Relaxed structures from a DFT study of these cases:
- a 2-atom Co cluster on bare Si(100), with buckled dimers (p(2×2))
- a single Co adatom on bare Si(100), with buckled dimers (p(2×2))
- a 3-atom Co cluster on bare Si(100), with buckled dimers (p(2×2))
- a 4-atom Co cluster on bare Si(100), with buckled dimers (p(2×2))
- a 5-atom Co cluster on bare Si(100), with buckled dimers (p(2×2))
- a 6-atom Co cluster on bare Si(100), with buckled dimers (p(2×2))

They can include metastable forms and reference structures, such as a clean host or a free molecule. Learned potentials proposed many of the starting structures, and made any amorphous part.

A slab (Co4H16Si56, net moment 4 μB), relaxed in r2SCAN+rVV10 with the first 32 atoms held:
76
Lattice="10.8715 0 0 0 10.8715 0 0 0 27.7" pbc="T T F"
H 0.814 0.798 2.007
H 6.227 0.815 2
H 1.92 1.904 2.007
H 7.338 1.927 2
H 3.515 3.532 2.007
H 8.969 3.509 2
H 4.622 4.638 2.007
H 10.08 4.621 2
H 6.25 6.233 2.007
H 0.791 6.251 2
H 7.356 7.34 2.007
H 1.903 7.362 2
H 3.533 8.945 2
H 8.951 8.968 2.007
H 4.644 10.056 2
H 10.057 10.074 2.007
Si 0 0 2.928
Si 5.436 0 2.928
Si 2.718 2.718 2.928
Si 8.154 2.718 2.928
Si 0 5.436 2.928
Si 5.436 5.436 2.928
Si 2.718 8.154 2.928
Si 8.154 8.154 2.928
Si 4.077 1.359 4.287
Si 9.513 1.359 4.287
Si 1.359 4.077 4.287
Si 6.795 4.077 4.287
Si 4.077 6.795 4.287
Si 9.513 6.795 4.287
Si 1.359 9.513 4.287
Si 6.795 9.513 4.287
Si 10.81 2.761 5.611
Si 2.704 5.474 5.625
Si 2.751 10.82 5.607
Si 5.494 2.676 5.651
Si 8.17 5.43 5.693
Si 0.009 8.143 5.681
Si 5.429 8.156 5.656
Si 8.158 10.869 5.652
Si 1.298 1.323 6.792
Si 4.151 4.141 6.861
Si 6.801 6.833 7.001
Si 4.052 9.449 7.035
Si 9.494 9.506 7.005
Si 6.862 1.343 7.103
Si 9.537 4.075 7.122
Si 1.367 6.779 7.09
Si 2.618 2.812 7.93
Si 5.485 5.412 8.309
Si 0.082 10.85 8.258
Si 8.118 8.192 8.406
Si 8.259 2.656 8.54
Si 0.017 5.45 8.53
Si 5.624 10.791 8.529
Si 2.777 7.945 8.579
Co 3.669 9.92 9.183
Si 3.689 1.337 9.286
Si 1.493 3.898 9.638
Si 6.778 4.063 9.735
Si 9.723 1.234 9.836
Si 9.529 6.921 9.819
Si 1.355 9.571 9.757
Si 4.257 6.618 9.934
Si 6.837 9.424 10.128
Si 9.028 10.031 10.699
Co 5.098 0.428 10.752
Si 3.494 4.515 10.79
Si 5.233 2.694 10.874
Si 0.794 2.021 10.969
Si 7.799 5.794 10.955
Co 4.649 8.94 11.063
Si 2.828 10.834 11.139
Co 2.965 2.342 11.229
Si 10.67 8.484 11.232
Si 6.125 7.355 11.392

A slab (Co4H16Si56, net moment 6 μB), relaxed in r2SCAN+rVV10 with the first 32 atoms held:
76
Lattice="10.8715 0 0 0 10.8715 0 0 0 27.7" pbc="T T F"
H 0.814 0.798 2.007
H 6.227 0.815 2
H 1.92 1.904 2.007
H 7.338 1.927 2
H 3.515 3.532 2.007
H 8.969 3.509 2
H 4.622 4.638 2.007
H 10.08 4.621 2
H 6.25 6.233 2.007
H 0.791 6.251 2
H 7.356 7.34 2.007
H 1.903 7.362 2
H 3.533 8.945 2
H 8.951 8.968 2.007
H 4.644 10.056 2
H 10.057 10.074 2.007
Si 0 0 2.928
Si 5.436 0 2.928
Si 2.718 2.718 2.928
Si 8.154 2.718 2.928
Si 0 5.436 2.928
Si 5.436 5.436 2.928
Si 2.718 8.154 2.928
Si 8.154 8.154 2.928
Si 4.077 1.359 4.287
Si 9.513 1.359 4.287
Si 1.359 4.077 4.287
Si 6.795 4.077 4.287
Si 4.077 6.795 4.287
Si 9.513 6.795 4.287
Si 1.359 9.513 4.287
Si 6.795 9.513 4.287
Si 8.12 0.062 5.62
Si 10.86 2.721 5.634
Si 8.179 5.393 5.63
Si 2.693 5.456 5.635
Si 0.035 8.151 5.647
Si 5.404 8.171 5.624
Si 5.452 2.695 5.683
Si 2.774 10.81 5.679
Si 1.384 1.342 6.908
Si 6.757 6.758 6.868
Si 9.535 9.606 6.87
Si 4.037 4.086 6.955
Si 6.823 1.35 7.127
Si 9.507 4.036 7.065
Si 1.413 6.828 7.068
Si 4.13 9.48 7.131
Si 8.049 8.276 8.038
Si 2.786 2.659 8.31
Si 5.454 5.402 8.259
Si 0.058 10.776 8.334
Si 10.859 5.468 8.355
Si 2.83 8.076 8.537
Si 5.514 10.82 8.54
Si 8.208 2.679 8.563
Co 0.759 1.966 9.073
Si 9.33 6.987 9.375
Si 6.737 4.105 9.725
Si 4.112 1.371 9.795
Si 1.297 4.107 9.773
Si 1.27 9.342 9.762
Si 6.977 9.404 9.789
Si 4.198 6.601 9.861
Si 9.623 1.236 9.992
Si 2.018 0.581 10.475
Co 9.984 3.454 10.509
Si 6.345 7.288 10.599
Si 4.932 3.222 10.945
Si 8.015 5.678 10.938
Co 10.442 5.808 10.874
Si 8.961 10.036 10.887
Si 3.204 4.836 11.098
Si 10.548 8.209 11.082
Si 0.672 2.183 11.528
Co 1.128 4.359 11.994

A slab (Co4H16Si56, net moment 4 μB), relaxed in r2SCAN+rVV10 with the first 32 atoms held:
76
Lattice="10.8715 0 0 0 10.8715 0 0 0 27.7" pbc="T T F"
H 0.814 0.798 2.007
H 6.227 0.815 2
H 1.92 1.904 2.007
H 7.338 1.927 2
H 3.515 3.532 2.007
H 8.969 3.509 2
H 4.622 4.638 2.007
H 10.08 4.621 2
H 6.25 6.233 2.007
H 0.791 6.251 2
H 7.356 7.34 2.007
H 1.903 7.362 2
H 3.533 8.945 2
H 8.951 8.968 2.007
H 4.644 10.056 2
H 10.057 10.074 2.007
Si 0 0 2.928
Si 5.436 0 2.928
Si 2.718 2.718 2.928
Si 8.154 2.718 2.928
Si 0 5.436 2.928
Si 5.436 5.436 2.928
Si 2.718 8.154 2.928
Si 8.154 8.154 2.928
Si 4.077 1.359 4.287
Si 9.513 1.359 4.287
Si 1.359 4.077 4.287
Si 6.795 4.077 4.287
Si 4.077 6.795 4.287
Si 9.513 6.795 4.287
Si 1.359 9.513 4.287
Si 6.795 9.513 4.287
Si 8.152 0.016 5.632
Si 10.843 2.738 5.628
Si 2.682 5.486 5.628
Si 5.42 8.161 5.645
Si 2.741 10.834 5.65
Si 5.456 2.704 5.65
Si 8.178 5.413 5.663
Si 0.029 8.12 5.655
Si 1.311 1.328 6.894
Si 4.074 4.128 6.882
Si 6.784 6.782 6.947
Si 9.51 9.498 6.918
Si 6.858 1.384 7.053
Si 9.585 4.112 7.1
Si 1.362 6.788 7.122
Si 4.049 9.446 7.091
Si 2.553 2.87 8.086
Si 8.142 8.156 8.239
Si 5.409 5.442 8.273
Si 0.008 10.819 8.255
Si 5.365 0.056 8.366
Si 8.208 2.791 8.474
Si 0.02 5.466 8.593
Si 2.711 8.093 8.577
Si 3.909 1.616 9.391
Co 7.252 0.942 9.607
Si 6.727 4.148 9.713
Si 6.841 9.474 9.684
Si 9.636 1.241 9.762
Si 1.463 3.979 9.834
Si 9.43 6.956 9.797
Si 1.32 9.608 9.787
Si 4.138 6.628 9.861
Co 4.921 0.215 10.798
Si 0.726 2.006 10.904
Si 7.556 6.034 10.854
Si 2.527 0.382 10.977
Si 5.194 2.862 10.987
Si 3.427 4.644 10.993
Si 10.287 8.827 10.967
Si 5.852 7.655 11.107
Si 8.515 10.5 11.195
Co 6.738 1.178 11.911
Co 6.478 9.65 11.921

A slab (Co4H16Si56, net moment 6 μB), relaxed in r2SCAN+rVV10 with the first 32 atoms held:
76
Lattice="10.8715 0 0 0 10.8715 0 0 0 27.7" pbc="T T F"
H 0.814 0.798 2.007
H 6.227 0.815 2
H 1.92 1.904 2.007
H 7.338 1.927 2
H 3.515 3.532 2.007
H 8.969 3.509 2
H 4.622 4.638 2.007
H 10.08 4.621 2
H 6.25 6.233 2.007
H 0.791 6.251 2
H 7.356 7.34 2.007
H 1.903 7.362 2
H 3.533 8.945 2
H 8.951 8.968 2.007
H 4.644 10.056 2
H 10.057 10.074 2.007
Si 0 0 2.928
Si 5.436 0 2.928
Si 2.718 2.718 2.928
Si 8.154 2.718 2.928
Si 0 5.436 2.928
Si 5.436 5.436 2.928
Si 2.718 8.154 2.928
Si 8.154 8.154 2.928
Si 4.077 1.359 4.287
Si 9.513 1.359 4.287
Si 1.359 4.077 4.287
Si 6.795 4.077 4.287
Si 4.077 6.795 4.287
Si 9.513 6.795 4.287
Si 1.359 9.513 4.287
Si 6.795 9.513 4.287
Si 8.135 0.014 5.637
Si 5.44 2.701 5.641
Si 8.162 5.435 5.621
Si 2.674 5.466 5.645
Si 5.4 8.202 5.637
Si 0.009 2.725 5.658
Si 0.028 8.117 5.657
Si 2.761 10.839 5.654
Si 1.408 1.355 6.947
Si 4.033 4.069 6.911
Si 6.808 6.847 6.897
Si 9.527 9.513 6.918
Si 9.514 4.091 7.025
Si 6.737 1.308 7.052
Si 1.357 6.782 7.131
Si 4.079 9.499 7.133
Si 5.364 5.524 8.146
Si 0.093 10.798 8.23
Si 2.786 2.667 8.314
Si 8.134 8.218 8.255
Si 8.198 2.615 8.36
Si 0.054 5.4 8.596
Si 2.747 8.113 8.57
Si 5.446 10.834 8.567
Co 8.685 4.816 9.117
Si 6.53 3.993 9.4
Si 9.575 1.171 9.591
Si 9.447 6.915 9.745
Si 4.047 1.408 9.847
Si 6.848 9.369 9.84
Si 1.425 9.662 9.831
Si 1.494 3.938 9.857
Si 4.296 6.777 9.853
Co 9.96 3.455 10.435
Si 3.584 4.694 10.636
Si 10.227 8.912 10.627
Si 7.542 5.899 10.881
Si 0.672 1.953 10.987
Si 5.224 3.065 11.135
Si 8.548 10.456 11.103
Si 2.423 0.384 11.291
Co 7.665 3.69 11.315
Si 5.953 7.689 11.288
Co 9.275 1.709 11.828

A slab (Co4H16Si56, net moment 2 μB), relaxed in r2SCAN+rVV10 with the first 32 atoms held:
76
Lattice="10.8715 0 0 0 10.8715 0 0 0 27.7" pbc="T T F"
H 0.814 0.798 2.007
H 6.227 0.815 2
H 1.92 1.904 2.007
H 7.338 1.927 2
H 3.515 3.532 2.007
H 8.969 3.509 2
H 4.622 4.638 2.007
H 10.08 4.621 2
H 6.25 6.233 2.007
H 0.791 6.251 2
H 7.356 7.34 2.007
H 1.903 7.362 2
H 3.533 8.945 2
H 8.951 8.968 2.007
H 4.644 10.056 2
H 10.057 10.074 2.007
Si 0 0 2.928
Si 5.436 0 2.928
Si 2.718 2.718 2.928
Si 8.154 2.718 2.928
Si 0 5.436 2.928
Si 5.436 5.436 2.928
Si 2.718 8.154 2.928
Si 8.154 8.154 2.928
Si 4.077 1.359 4.287
Si 9.513 1.359 4.287
Si 1.359 4.077 4.287
Si 6.795 4.077 4.287
Si 4.077 6.795 4.287
Si 9.513 6.795 4.287
Si 1.359 9.513 4.287
Si 6.795 9.513 4.287
Si 8.111 0.022 5.622
Si 10.842 2.776 5.619
Si 2.697 5.418 5.64
Si 0.021 8.126 5.617
Si 5.446 8.181 5.641
Si 2.748 10.847 5.623
Si 5.46 2.723 5.69
Si 8.142 5.413 5.707
Si 1.389 1.414 6.843
Si 9.466 9.477 6.86
Si 4.096 4.136 7.005
Si 1.306 6.733 7.033
Si 6.725 6.789 7.014
Si 6.818 1.346 7.103
Si 9.527 4.047 7.128
Si 4.125 9.55 7.055
Si 10.809 0.081 8.036
Si 2.829 2.611 8.246
Si 3.175 7.639 8.169
Si 8.217 8.078 8.26
Si 4.988 5.866 8.366
Si 8.241 2.606 8.539
Si 0.109 5.278 8.554
Si 5.62 10.772 8.558
Si 1.451 9.58 9.037
Co 1.191 7.318 9.336
Co 3.678 9.528 9.383
Si 9.585 6.809 9.719
Si 9.543 1.017 9.772
Si 4.139 1.324 9.758
Si 1.523 3.791 9.81
Si 7.131 9.402 9.856
Co 3.7 7.07 10.219
Si 7.196 3.757 10.309
Si 0.792 1.65 10.46
Co 5.576 5.426 10.452
Si 5.775 7.613 10.543
Si 3.419 4.946 10.636
Si 10.716 8.697 10.662
Si 2.444 0.086 10.908
Si 5.099 3.147 11.006
Si 7.774 5.855 10.962
Si 2.268 8.48 11.172
Si 8.874 10.214 11.346

A slab (Co4H16Si56, net moment 2 μB), relaxed in PBEsol with the first 32 atoms held:
76
Lattice="10.8715 0 0 0 10.8715 0 0 0 27.7" pbc="T T F"
H 0.814 0.798 2.007
H 6.227 0.815 2
H 1.92 1.904 2.007
H 7.338 1.927 2
H 3.515 3.532 2.007
H 8.969 3.509 2
H 4.622 4.638 2.007
H 10.08 4.621 2
H 6.25 6.233 2.007
H 0.791 6.251 2
H 7.356 7.34 2.007
H 1.903 7.362 2
H 3.533 8.945 2
H 8.951 8.968 2.007
H 4.644 10.056 2
H 10.057 10.074 2.007
Si 0 0 2.928
Si 5.436 0 2.928
Si 2.718 2.718 2.928
Si 8.154 2.718 2.928
Si 0 5.436 2.928
Si 5.436 5.436 2.928
Si 2.718 8.154 2.928
Si 8.154 8.154 2.928
Si 4.077 1.359 4.287
Si 9.513 1.359 4.287
Si 1.359 4.077 4.287
Si 6.795 4.077 4.287
Si 4.077 6.795 4.287
Si 9.513 6.795 4.287
Si 1.359 9.513 4.287
Si 6.795 9.513 4.287
Si 8.113 0.072 5.622
Si 10.86 2.728 5.618
Si 2.708 5.441 5.64
Si 8.169 5.399 5.603
Si 0.052 8.135 5.628
Si 5.388 8.178 5.628
Si 5.476 2.669 5.694
Si 2.761 10.837 5.702
Si 6.714 6.713 6.847
Si 9.522 9.568 6.823
Si 1.333 1.351 6.936
Si 4.015 4.012 6.953
Si 9.5 4.054 7.008
Si 1.448 6.848 7.048
Si 4.131 9.498 7.146
Si 6.872 1.36 7.181
Si 7.957 8.303 7.965
Si 5.459 5.321 8.249
Si 10.771 5.584 8.246
Si 0.043 10.662 8.328
Si 2.761 2.727 8.468
Si 8.328 2.683 8.579
Si 2.865 8.06 8.553
Si 5.519 10.831 8.568
Co 0.703 1.859 9.05
Si 9.236 7.058 9.336
Si 0.97 4.032 9.608
Si 6.742 4.009 9.732
Si 4.091 1.336 9.848
Si 4.225 6.533 9.836
Si 1.264 9.269 9.808
Si 6.953 9.356 9.794
Si 9.658 1.104 10.025
Co 9.791 3.292 10.419
Si 1.951 0.575 10.478
Co 10.326 5.684 10.577
Si 6.445 7.159 10.564
Si 9.165 9.733 10.614
Si 3.151 4.659 10.904
Si 8.105 5.543 10.926
Si 4.959 3.151 11.024
Si 10.633 7.941 11.142
Si 0.66 2.287 11.498
Co 1.126 4.438 11.684

A slab (Co4H16Si56, net moment 2 μB), relaxed in rev-vdW-DF2 with the first 32 atoms held:
76
Lattice="10.8715 0 0 0 10.8715 0 0 0 27.7" pbc="T T F"
H 0.814 0.798 2.007
H 6.227 0.815 2
H 1.92 1.904 2.007
H 7.338 1.927 2
H 3.515 3.532 2.007
H 8.969 3.509 2
H 4.622 4.638 2.007
H 10.08 4.621 2
H 6.25 6.233 2.007
H 0.791 6.251 2
H 7.356 7.34 2.007
H 1.903 7.362 2
H 3.533 8.945 2
H 8.951 8.968 2.007
H 4.644 10.056 2
H 10.057 10.074 2.007
Si 0 0 2.928
Si 5.436 0 2.928
Si 2.718 2.718 2.928
Si 8.154 2.718 2.928
Si 0 5.436 2.928
Si 5.436 5.436 2.928
Si 2.718 8.154 2.928
Si 8.154 8.154 2.928
Si 4.077 1.359 4.287
Si 9.513 1.359 4.287
Si 1.359 4.077 4.287
Si 6.795 4.077 4.287
Si 4.077 6.795 4.287
Si 9.513 6.795 4.287
Si 1.359 9.513 4.287
Si 6.795 9.513 4.287
Si 8.122 0.065 5.637
Si 10.857 2.725 5.641
Si 8.175 5.394 5.629
Si 2.704 5.451 5.638
Si 0.046 8.14 5.644
Si 5.395 8.177 5.647
Si 5.47 2.674 5.691
Si 2.748 10.832 5.72
Si 4.032 4.049 6.948
Si 6.722 6.714 6.884
Si 9.524 9.565 6.869
Si 1.336 1.358 6.981
Si 9.5 4.042 7.062
Si 1.453 6.854 7.068
Si 6.856 1.357 7.178
Si 4.135 9.508 7.174
Si 7.977 8.281 8.035
Si 5.489 5.3 8.289
Si 10.828 5.546 8.3
Si 2.77 2.733 8.427
Si 10.86 10.641 8.448
Si 5.484 0.014 8.613
Si 8.27 2.687 8.625
Si 2.885 8.048 8.587
Co 0.689 1.834 9.101
Si 9.284 7.006 9.367
Si 1.093 4.028 9.666
Si 6.688 3.978 9.831
Si 6.935 9.383 9.835
Si 4.155 1.518 9.924
Si 4.25 6.511 9.883
Si 1.346 9.313 9.865
Si 9.608 1.215 10.102
Si 2.042 0.631 10.519
Co 9.945 3.365 10.592
Co 10.399 5.751 10.74
Si 6.43 7.197 10.684
Si 9.1 9.88 10.688
Si 8.116 5.536 10.947
Si 3.344 4.607 11.086
Si 10.636 8.057 11.15
Si 5.17 3.047 11.455
Si 0.721 2.267 11.666
Co 1.253 4.442 11.749

A slab (Co4H16Si56, net moment 4 μB), relaxed in PBEsol with the first 32 atoms held:
76
Lattice="10.8715 0 0 0 10.8715 0 0 0 27.7" pbc="T T F"
H 0.814 0.798 2.007
H 6.227 0.815 2
H 1.92 1.904 2.007
H 7.338 1.927 2
H 3.515 3.532 2.007
H 8.969 3.509 2
H 4.622 4.638 2.007
H 10.08 4.621 2
H 6.25 6.233 2.007
H 0.791 6.251 2
H 7.356 7.34 2.007
H 1.903 7.362 2
H 3.533 8.945 2
H 8.951 8.968 2.007
H 4.644 10.056 2
H 10.057 10.074 2.007
Si 0 0 2.928
Si 5.436 0 2.928
Si 2.718 2.718 2.928
Si 8.154 2.718 2.928
Si 0 5.436 2.928
Si 5.436 5.436 2.928
Si 2.718 8.154 2.928
Si 8.154 8.154 2.928
Si 4.077 1.359 4.287
Si 9.513 1.359 4.287
Si 1.359 4.077 4.287
Si 6.795 4.077 4.287
Si 4.077 6.795 4.287
Si 9.513 6.795 4.287
Si 1.359 9.513 4.287
Si 6.795 9.513 4.287
Si 8.139 0.017 5.642
Si 10.834 2.743 5.617
Si 2.684 5.491 5.624
Si 0.032 8.122 5.648
Si 5.42 8.161 5.648
Si 2.742 10.832 5.643
Si 5.473 2.688 5.652
Si 8.175 5.42 5.651
Si 1.297 1.322 6.871
Si 4.102 4.14 6.859
Si 6.79 6.783 6.947
Si 9.512 9.493 6.915
Si 6.837 1.363 7.081
Si 9.563 4.112 7.075
Si 1.363 6.793 7.112
Si 4.036 9.443 7.088
Si 2.507 2.935 8.017
Si 5.441 5.42 8.283
Si 8.145 8.154 8.256
Si 0.013 10.816 8.259
Si 5.28 0.081 8.378
Si 8.262 2.757 8.466
Si 0.009 5.47 8.556
Si 2.709 8.08 8.581
Si 3.718 1.611 9.377
Co 7.128 0.999 9.513
Si 6.795 9.528 9.573
Si 9.581 1.238 9.73
Si 6.748 4.051 9.703
Si 1.471 4.036 9.81
Si 9.479 6.958 9.812
Si 1.314 9.601 9.8
Si 4.164 6.625 9.858
Si 0.871 1.88 10.543
Si 7.444 6.122 10.54
Co 4.888 0.408 10.74
Si 3.537 4.544 10.862
Si 10.186 8.932 10.889
Si 5.223 2.73 10.969
Si 2.555 0.319 11.083
Si 5.86 7.707 11.115
Si 8.421 10.581 11.146
Co 6.311 9.814 11.678
Co 6.798 1.224 11.848

A slab (Co4H16Si56, net moment 4 μB), relaxed in rev-vdW-DF2 with the first 32 atoms held:
76
Lattice="10.8715 0 0 0 10.8715 0 0 0 27.7" pbc="T T F"
H 0.814 0.798 2.007
H 6.227 0.815 2
H 1.92 1.904 2.007
H 7.338 1.927 2
H 3.515 3.532 2.007
H 8.969 3.509 2
H 4.622 4.638 2.007
H 10.08 4.621 2
H 6.25 6.233 2.007
H 0.791 6.251 2
H 7.356 7.34 2.007
H 1.903 7.362 2
H 3.533 8.945 2
H 8.951 8.968 2.007
H 4.644 10.056 2
H 10.057 10.074 2.007
Si 0 0 2.928
Si 5.436 0 2.928
Si 2.718 2.718 2.928
Si 8.154 2.718 2.928
Si 0 5.436 2.928
Si 5.436 5.436 2.928
Si 2.718 8.154 2.928
Si 8.154 8.154 2.928
Si 4.077 1.359 4.287
Si 9.513 1.359 4.287
Si 1.359 4.077 4.287
Si 6.795 4.077 4.287
Si 4.077 6.795 4.287
Si 9.513 6.795 4.287
Si 1.359 9.513 4.287
Si 6.795 9.513 4.287
Si 10.839 2.741 5.632
Si 2.684 5.489 5.638
Si 8.141 0.012 5.655
Si 5.466 2.693 5.663
Si 8.175 5.42 5.665
Si 0.033 8.121 5.659
Si 5.421 8.16 5.663
Si 2.74 10.836 5.656
Si 1.306 1.329 6.905
Si 4.093 4.136 6.889
Si 9.515 9.489 6.939
Si 6.791 6.78 6.977
Si 6.832 1.363 7.095
Si 9.57 4.114 7.099
Si 1.366 6.796 7.138
Si 4.038 9.448 7.109
Si 2.537 2.909 8.087
Si 5.43 5.421 8.317
Si 8.159 8.141 8.293
Si 0.019 10.811 8.285
Si 5.316 0.057 8.419
Si 8.25 2.758 8.482
Si 0.015 5.47 8.598
Si 2.716 8.09 8.615
Si 3.769 1.585 9.442
Co 7.166 1.002 9.617
Si 6.842 9.526 9.635
Si 6.745 4.054 9.743
Si 9.601 1.241 9.768
Si 1.297 9.586 9.842
Si 1.499 4.058 9.868
Si 4.159 6.628 9.904
Si 9.484 6.951 9.88
Si 0.835 1.936 10.655
Si 7.484 6.074 10.683
Co 4.901 0.379 10.853
Si 2.512 0.327 11.131
Si 5.209 2.773 11.053
Si 3.477 4.637 11.075
Si 10.244 8.867 11.058
Si 5.87 7.681 11.177
Si 8.466 10.575 11.239
Co 6.353 9.785 11.763
Co 6.804 1.243 11.958

A slab (Co5H16Si56, net moment 3 μB), relaxed in r2SCAN+rVV10 with the first 32 atoms held:
77
Lattice="10.8715 0 0 0 10.8715 0 0 0 27.7" pbc="T T F"
H 0.814 0.798 2.007
H 6.227 0.815 2
H 1.92 1.904 2.007
H 7.338 1.927 2
H 3.515 3.532 2.007
H 8.969 3.509 2
H 4.622 4.638 2.007
H 10.08 4.621 2
H 6.25 6.233 2.007
H 0.791 6.251 2
H 7.356 7.34 2.007
H 1.903 7.362 2
H 3.533 8.945 2
H 8.951 8.968 2.007
H 4.644 10.056 2
H 10.057 10.074 2.007
Si 0 0 2.928
Si 5.436 0 2.928
Si 2.718 2.718 2.928
Si 8.154 2.718 2.928
Si 0 5.436 2.928
Si 5.436 5.436 2.928
Si 2.718 8.154 2.928
Si 8.154 8.154 2.928
Si 4.077 1.359 4.287
Si 9.513 1.359 4.287
Si 1.359 4.077 4.287
Si 6.795 4.077 4.287
Si 4.077 6.795 4.287
Si 9.513 6.795 4.287
Si 1.359 9.513 4.287
Si 6.795 9.513 4.287
Si 2.667 0.006 5.637
Si 5.435 2.765 5.637
Si 5.437 8.107 5.637
Si 8.205 10.866 5.637
Si 10.861 2.692 5.668
Si 2.749 5.442 5.668
Si 8.123 5.429 5.668
Si 0.011 8.18 5.668
Si 7.033 1.593 6.883
Si 3.839 9.279 6.882
Si 9.416 3.984 7.005
Si 1.456 6.888 7.005
Si 1.355 1.354 7.066
Si 4.086 4.078 7.066
Si 6.786 6.794 7.066
Si 9.517 9.518 7.065
Si 5.434 0.002 7.372
Si 0 5.436 8.095
Si 0 0 8.459
Si 2.66 2.776 8.461
Si 5.436 5.436 8.459
Si 8.211 8.097 8.461
Si 8.263 2.828 8.778
Si 2.608 8.044 8.778
Si 4.289 1.147 9.038
Si 6.582 9.726 9.037
Co 6.598 1.163 9.067
Co 4.273 9.71 9.066
Si 1.181 4.254 9.636
Si 9.69 6.619 9.635
Si 9.724 1.421 10.004
Si 6.856 4.289 10.005
Si 4.015 6.583 10.005
Si 1.148 9.452 10.004
Si 7.855 0.113 10.717
Co 3.285 2.151 10.728
Si 5.548 2.419 10.717
Si 5.323 8.453 10.716
Co 7.586 8.722 10.728
Si 3.017 10.759 10.717
Si 1.04 2.254 10.764
Si 3.182 4.396 10.763
Si 7.689 6.477 10.762
Si 9.831 8.619 10.763
Co 5.436 0 11.003

A slab (Co5H16Si56, net moment 3 μB), relaxed in r2SCAN+rVV10 with the first 32 atoms held:
77
Lattice="10.8715 0 0 0 10.8715 0 0 0 27.7" pbc="T T F"
H 0.814 0.798 2.007
H 6.227 0.815 2
H 1.92 1.904 2.007
H 7.338 1.927 2
H 3.515 3.532 2.007
H 8.969 3.509 2
H 4.622 4.638 2.007
H 10.08 4.621 2
H 6.25 6.233 2.007
H 0.791 6.251 2
H 7.356 7.34 2.007
H 1.903 7.362 2
H 3.533 8.945 2
H 8.951 8.968 2.007
H 4.644 10.056 2
H 10.057 10.074 2.007
Si 0 0 2.928
Si 5.436 0 2.928
Si 2.718 2.718 2.928
Si 8.154 2.718 2.928
Si 0 5.436 2.928
Si 5.436 5.436 2.928
Si 2.718 8.154 2.928
Si 8.154 8.154 2.928
Si 4.077 1.359 4.287
Si 9.513 1.359 4.287
Si 1.359 4.077 4.287
Si 6.795 4.077 4.287
Si 4.077 6.795 4.287
Si 9.513 6.795 4.287
Si 1.359 9.513 4.287
Si 6.795 9.513 4.287
Si 5.468 2.701 5.649
Si 10.815 2.74 5.615
Si 8.182 5.399 5.64
Si 2.693 5.492 5.624
Si 2.736 10.839 5.65
Si 8.148 0.004 5.663
Si 0.037 8.128 5.651
Si 5.436 8.156 5.662
Si 1.281 1.329 6.865
Si 4.104 4.148 6.871
Si 6.822 6.758 6.938
Si 9.525 9.477 6.948
Si 6.828 1.375 7.085
Si 9.514 4.065 7.093
Si 1.368 6.796 7.114
Si 4.062 9.464 7.088
Si 2.454 2.977 7.988
Si 8.216 8.064 8.248
Si 5.49 5.397 8.268
Si 0.027 10.814 8.272
Si 5.186 0.232 8.366
Si 10.853 5.443 8.513
Si 8.186 2.757 8.56
Si 2.712 8.12 8.575
Si 6.799 9.559 9.325
Si 3.651 1.7 9.369
Co 7.045 0.953 9.669
Si 9.6 1.218 9.774
Si 1.427 4.059 9.786
Si 6.774 4.203 9.825
Si 4.246 6.68 9.783
Co 4.562 9.176 9.787
Si 1.295 9.582 9.83
Si 9.611 6.644 10.086
Co 8.136 8.196 10.48
Si 0.816 1.948 10.656
Co 4.869 0.608 10.791
Si 3.464 4.682 10.816
Si 5.075 2.924 10.928
Si 8.509 10.383 11.012
Si 2.519 0.372 11.067
Si 5.974 7.736 11.064
Si 10.351 8.655 11.076
Si 7.686 5.91 11.276
Co 6.343 9.874 11.574

A slab (Co5H16Si56, net moment 5 μB), relaxed in r2SCAN+rVV10 with the first 32 atoms held:
77
Lattice="10.8715 0 0 0 10.8715 0 0 0 27.7" pbc="T T F"
H 0.814 0.798 2.007
H 6.227 0.815 2
H 1.92 1.904 2.007
H 7.338 1.927 2
H 3.515 3.532 2.007
H 8.969 3.509 2
H 4.622 4.638 2.007
H 10.08 4.621 2
H 6.25 6.233 2.007
H 0.791 6.251 2
H 7.356 7.34 2.007
H 1.903 7.362 2
H 3.533 8.945 2
H 8.951 8.968 2.007
H 4.644 10.056 2
H 10.057 10.074 2.007
Si 0 0 2.928
Si 5.436 0 2.928
Si 2.718 2.718 2.928
Si 8.154 2.718 2.928
Si 0 5.436 2.928
Si 5.436 5.436 2.928
Si 2.718 8.154 2.928
Si 8.154 8.154 2.928
Si 4.077 1.359 4.287
Si 9.513 1.359 4.287
Si 1.359 4.077 4.287
Si 6.795 4.077 4.287
Si 4.077 6.795 4.287
Si 9.513 6.795 4.287
Si 1.359 9.513 4.287
Si 6.795 9.513 4.287
Si 8.128 0.062 5.62
Si 2.71 5.452 5.634
Si 5.395 8.169 5.623
Si 5.461 2.701 5.654
Si 10.851 2.732 5.651
Si 8.197 5.385 5.673
Si 0.045 8.134 5.653
Si 2.763 10.794 5.65
Si 1.355 1.286 6.857
Si 4.076 4.089 6.924
Si 6.72 6.735 6.865
Si 9.51 9.561 6.852
Si 6.798 1.358 7.104
Si 1.436 6.807 7.079
Si 4.119 9.511 7.118
Si 9.529 4.022 7.161
Si 7.891 8.366 7.987
Si 2.787 2.61 8.151
Si 5.427 5.417 8.287
Si 10.754 5.68 8.421
Si 10.77 10.704 8.441
Si 5.438 0.037 8.552
Si 8.059 2.697 8.615
Si 2.812 8.163 8.561
Co 0.62 1.914 8.891
Si 9.19 7.143 9.334
Co 10.03 3.8 9.602
Si 1.462 4.02 9.565
Co 1.798 6.275 9.686
Si 4.038 1.496 9.786
Si 6.729 4.218 9.826
Si 4.235 6.711 9.825
Si 1.28 9.422 9.848
Si 6.863 9.461 9.759
Si 9.53 1.42 10.002
Si 1.908 0.74 10.453
Si 9.019 10.076 10.481
Co 10.331 6.013 10.81
Si 6.208 7.508 10.931
Si 4.86 3.352 10.966
Si 7.992 5.849 11.015
Si 3.135 4.964 11.091
Si 10.492 8.299 11.118
Si 0.441 2.393 11.296
Co 1.002 4.523 11.692
